Relaxed crystal structures

Pd2FeAl (I4/mmm), relaxed in r2SCAN:
{"group": "I4/mmm", "cell": {"a": 4.453, "c": 5.668}, "sites": [["Pd", "4d", 0, 0.5, 0.25], ["Fe", "2a", 0, 0, 0], ["Al", "2b", 0, 0, 0.5]]}

Sc2FeAl (Fm-3m), relaxed in r2SCAN:
{"group": "Fm-3m", "cell": {"a": 6.675}, "sites": [["Al", "4a", 0, 0, 0], ["Fe", "4b", 0.5, 0.5, 0.5], ["Sc", "8c", 0.25, 0.25, 0.25]]}

FeIr4Al3 (Im-3m), relaxed in r2SCAN:
{"group": "Im-3m", "cell": {"a": 5.993}, "sites": [["Fe", "2a", 0, 0, 0], ["Al", "6b", 0, 0.5, 0.5], ["Ir", "8c", 0.25, 0.25, 0.25]]}

FeIr4Al3 (I41/amd), relaxed in r2SCAN:
{"group": "I4_1/amd", "origin": 1, "cell": {"a": 5.991, "c": 12.008}, "sites": [["Fe", "4a", 0, 0, 0], ["Al", "4b", 0, 0, 0.5], ["Al", "8e", 0, 0, 0.2497], ["Ir", "16f", 0.2512, 0.25, 0.125]]}

FePd6Al (Fm-3m), relaxed in r2SCAN:
{"group": "Fm-3m", "cell": {"a": 7.731}, "sites": [["Fe", "4a", 0, 0, 0], ["Al", "4b", 0.5, 0.5, 0.5], ["Pd", "24d", 0, 0.25, 0.25]]}

FePd10Al (P3m1), relaxed in r2SCAN:
{"group": "P3m1", "cell": {"a": 5.498, "c": 6.698}, "sites": [["Fe", "1a", 0, 0, 0], ["Al", "1b", "1/3", "2/3", 0.3289], ["Pd", "1c", "2/3", "1/3", 0.6642], ["Pd", "3d", 0.4984, 0.5016, 0.0013], ["Pd", "3d", 0.8348, 0.1652, 0.3269], ["Pd", "3d", 0.1667, 0.8333, 0.6638]]}
